Relaxed structures from a DFT study of F on N's site in a stack of monoclinic HfO2(010) between TiN(001) electrodes with 3.7 more O per nm²

They can include metastable forms and reference structures, such as a clean host or a free molecule. Learned potentials proposed many of the starting structures, and made any amorphous part.

A periodic cell (FHf56N59O120Ti60), relaxed in r2SCAN:
296
Lattice="10.59 0 0 3.6134 10.0883 0 -0.6001 1.0899 30.2853" pbc="T T T"
N 8.745 0.36 0.05
N 4.667 1.218 0.1
N 11.132 2.065 0.099
N 7.01 2.9 0.104
N 2.925 3.762 0.068
N 9.383 4.552 0.123
N 11.788 6.224 0.081
N 7.648 7.103 0.095
N 3.512 7.98 0.068
N 10.005 8.766 0.141
N 5.9 9.67 0.088
N 5.291 5.447 0.164
N 6.714 0.8 2.128
N 2.598 1.651 2.116
N 9.077 2.474 2.121
N 4.963 3.32 2.124
N 11.452 4.158 2.118
N 3.226 5.856 2.127
N 9.702 6.668 2.124
N 5.588 7.548 2.111
N 12.061 8.354 2.119
N 7.958 9.208 2.145
N 3.838 10.057 2.112
Ti 8.768 0.371 2.167
Ti 4.662 1.209 2.181
Ti 11.128 2.068 2.156
Ti 7.027 2.916 2.188
Ti 2.898 3.756 2.177
Ti 9.39 4.566 2.204
N 7.33 5.003 2.151
Ti 5.295 5.435 2.201
Ti 11.754 6.245 2.183
Ti 7.645 7.102 2.192
Ti 3.525 7.968 2.177
Ti 10.007 8.769 2.193
Ti 5.897 9.648 2.172
Ti 5.586 7.546 4.237
N 8.767 0.374 4.269
Ti 6.71 0.799 4.293
N 4.653 1.219 4.269
Ti 2.598 1.645 4.266
N 11.134 2.06 4.275
Ti 9.078 2.463 4.25
N 7.021 2.897 4.291
Ti 4.965 3.315 4.261
N 2.917 3.746 4.256
Ti 11.461 4.16 4.292
N 9.389 4.578 4.279
Ti 7.319 4.991 4.302
N 5.273 5.432 4.27
Ti 3.227 5.859 4.292
N 11.759 6.266 4.277
Ti 9.7 6.688 4.263
N 7.639 7.11 4.269
N 3.534 7.958 4.265
Ti 12.064 8.367 4.257
N 10.009 8.788 4.275
Ti 7.956 9.217 4.298
N 5.899 9.634 4.257
Ti 3.844 10.057 4.296
Ti 4.647 1.234 6.348
Ti 2.911 3.755 6.325
Ti 9.393 4.564 6.25
Ti 5.277 5.429 6.328
Ti 7.633 7.091 6.347
Ti 3.532 7.969 6.346
Ti 10.015 8.777 6.348
Ti 5.9 9.625 6.335
Ti 8.776 0.38 6.354
N 6.709 0.793 6.431
N 2.595 1.647 6.418
Ti 0.539 2.082 6.399
Ti 7.041 2.896 6.409
N 4.968 3.321 6.406
N 11.443 4.176 6.448
N 3.219 5.866 6.42
Ti 11.741 6.266 6.386
N 9.692 6.668 6.436
N 5.586 7.531 6.389
N 12.066 8.371 6.432
N 7.959 9.211 6.419
N 3.846 10.058 6.424
N 9.085 2.484 6.46
N 7.342 4.986 6.466
N 2.928 3.762 8.431
N 7.623 7.072 8.391
N 3.542 7.985 8.431
N 5.905 9.637 8.444
N 8.776 0.367 8.472
N 4.644 1.217 8.452
Ti 2.605 1.587 8.55
N 0.553 2.109 8.519
N 7.055 2.86 8.47
F 9.416 4.545 8.495
N 5.267 5.443 8.471
N 11.703 6.287 8.465
N 9.996 8.767 8.506
Ti 7.93 9.246 8.54
Ti 6.669 0.784 8.555
Ti 4.876 3.291 8.626
Ti 11.686 4.169 8.597
Ti 7.121 5.024 8.592
Ti 3.273 5.962 8.55
Ti 9.679 6.854 8.561
Ti 5.655 7.555 8.629
Ti 3.874 9.982 8.566
Ti 9.098 2.242 8.692
Ti 12.055 8.378 8.692
O 4.815 3.277 10.445
O 9.292 6.641 10.431
O 5.793 7.609 10.445
O 2.39 1.503 10.55
O 1.23 4.244 10.541
O 7.324 4.546 10.46
O 3.214 6.37 10.468
O 8.165 9.319 10.514
O 6.981 0.882 10.576
O 9.387 2.252 10.597
O 11.755 8.561 10.608
O 3.631 9.871 10.566
Hf 0.761 2.453 11.42
Hf 6.415 2.722 11.4
Hf 9.803 8.369 11.428
Hf 4.192 8.032 11.466
Hf 12.416 10.452 11.642
Hf 7.113 10.468 11.882
Hf 2.562 5.247 11.999
Hf 8.086 5.633 11.963
O 5.072 1.502 12.528
O 10.267 1.431 12.798
O 4.132 6.527 12.799
O 9.566 6.816 12.817
O 5.642 9.157 12.785
O 6.531 4.097 12.945
O 10.982 9.263 12.935
O 7.666 1.701 12.999
O 1.135 3.918 12.99
O 9.093 4.289 13.022
O 2.968 9.04 12.97
O 2.307 1.575 13.134
O 3.759 4.077 13.097
O 8.341 9.152 13.055
O 12.166 6.499 13.192
O 6.86 6.601 13.183
Hf 5.244 5.38 14.002
Hf 10.555 5.436 14.02
Hf 4.407 10.402 14.033
Hf 9.719 10.519 14.014
Hf 7.913 3.219 14.439
Hf 12.325 8.204 14.449
Hf 2.564 3.143 14.505
Hf 7.054 8.19 14.455
O 6.223 2.119 15.143
O 0.924 2.012 15.244
O 5.381 7.108 15.184
O 10.699 7.116 15.228
O 9.339 4.532 15.534
O 3.171 9.548 15.507
O 5.847 9.573 15.52
O 8.498 9.599 15.526
O 11.128 9.61 15.536
O 1.376 4.537 15.561
O 4.042 4.527 15.563
O 6.695 4.556 15.563
O 8.84 2.062 15.849
O 3.587 2.036 15.856
O 2.716 7.098 15.862
O 8.018 7.119 15.866
Hf 10.537 3.133 16.607
Hf 5.258 3.152 16.611
Hf 4.404 8.164 16.598
Hf 9.706 8.205 16.604
Hf 2.648 5.411 17.046
Hf 7.111 10.449 17.036
Hf 12.391 10.464 17.043
Hf 7.949 5.42 17.051
O 5.197 1.434 17.741
O 10.464 1.435 17.759
O 4.346 6.477 17.754
O 9.642 6.489 17.751
O 1.213 4.024 18.085
O 6.512 4.032 18.091
O 3.017 9.065 18.145
O 5.67 9.07 18.064
O 10.967 9.081 18.076
O 3.864 4.016 18.16
O 9.152 4.027 18.16
O 8.316 9.068 18.153
O 2.547 1.435 18.484
O 7.838 1.447 18.492
O 6.998 6.483 18.493
O 12.296 6.479 18.497
Hf 5.29 5.409 19.2
Hf 10.583 5.414 19.195
Hf 4.449 10.451 19.186
Hf 9.747 10.463 19.199
Hf 2.587 3.146 19.627
Hf 7.884 3.158 19.639
Hf 7.045 8.198 19.625
Hf 12.34 8.195 19.63
O 0.882 2.074 20.331
O 6.172 2.087 20.338
O 5.337 7.124 20.33
O 10.627 7.129 20.328
O 1.366 4.527 20.748
O 4.017 4.541 20.671
O 9.316 4.544 20.68
O 3.181 9.582 20.663
O 5.822 9.578 20.729
O 8.471 9.591 20.664
O 11.12 9.584 20.739
O 6.664 4.538 20.761
O 3.524 2.086 21.082
O 8.844 2.086 21.066
O 2.693 7.119 21.071
O 7.988 7.13 21.072
Hf 10.532 3.145 21.783
Hf 5.222 3.16 21.79
Hf 4.385 8.189 21.771
Hf 9.686 8.196 21.781
Hf 2.626 5.404 22.22
Hf 7.931 5.442 22.229
Hf 7.075 10.456 22.212
Hf 12.386 10.476 22.218
O -0.12 1.459 22.972
O 5.136 1.482 22.965
O 4.314 6.491 22.958
O 9.616 6.51 22.968
O 1.204 3.999 23.289
O 3.834 4.012 23.298
O 6.484 4.036 23.309
O 9.162 4.059 23.322
O 2.996 9.076 23.286
O 5.641 9.052 23.253
O 8.293 9.082 23.261
O 10.958 9.072 23.263
O 7.801 1.507 23.586
O 1.63 6.493 23.592
O 6.954 6.499 23.64
O 2.496 1.405 23.677
Hf 9.77 10.466 24.32
Hf 5.277 5.422 24.37
Hf 10.597 5.403 24.383
Hf 4.423 10.388 24.379
Hf 2.612 3.092 24.808
Hf 7.925 3.205 24.8
Hf 7.097 8.225 24.818
Hf 12.373 8.171 24.803
O 5.482 7.009 25.641
O 10.764 7.107 25.639
O 6.402 1.948 25.682
O 8.58 9.528 25.729
O 1.049 1.816 25.825
O 3.996 4.458 25.771
O 3.245 9.323 25.797
O 11.201 9.687 25.837
O 1.351 4.343 25.893
O 9.361 4.57 25.863
O 5.813 9.515 25.856
O 9.034 2.093 26.042
O 2.78 6.794 25.988
O 8.206 7.08 26.029
O 6.69 4.45 26.053
O 3.651 2.021 26.287
Hf 9.777 8.361 26.831
Hf 5.221 3.136 26.945
Hf 4.257 7.983 26.86
Hf 10.5 3.149 27.198
Hf 7.958 1.044 27.413
Hf 2.54 5.251 27.39
Hf 8.124 5.581 27.363
Hf 5.926 10.88 27.401
O 9.894 1.266 28.24
O 11.189 5.057 28.219
O 6.34 2.019 28.277
O 1.721 2.61 28.254
O 8.714 3.764 28.275
O 4.153 4.283 28.312
O 5.027 9.104 28.334
O 11.083 9.355 28.298
O 6.519 6.031 28.375
O 3.068 6.968 28.367
O 9.112 7.24 28.365
O 7.527 10.342 28.376
Ti 10.943 5.272 30.123
Ti 6.623 6.109 30.189
Ti 7.466 10.285 30.185
Ti 3.148 11.125 30.154
Ti 6.141 1.935 30.276
Ti 1.96 2.681 30.259
Ti 8.504 3.646 30.261
Ti 4.345 4.363 30.281
Ti 2.687 6.999 30.26
Ti 9.061 7.668 30.267
Ti 5.025 8.714 30.257
Ti 11.406 9.375 30.253
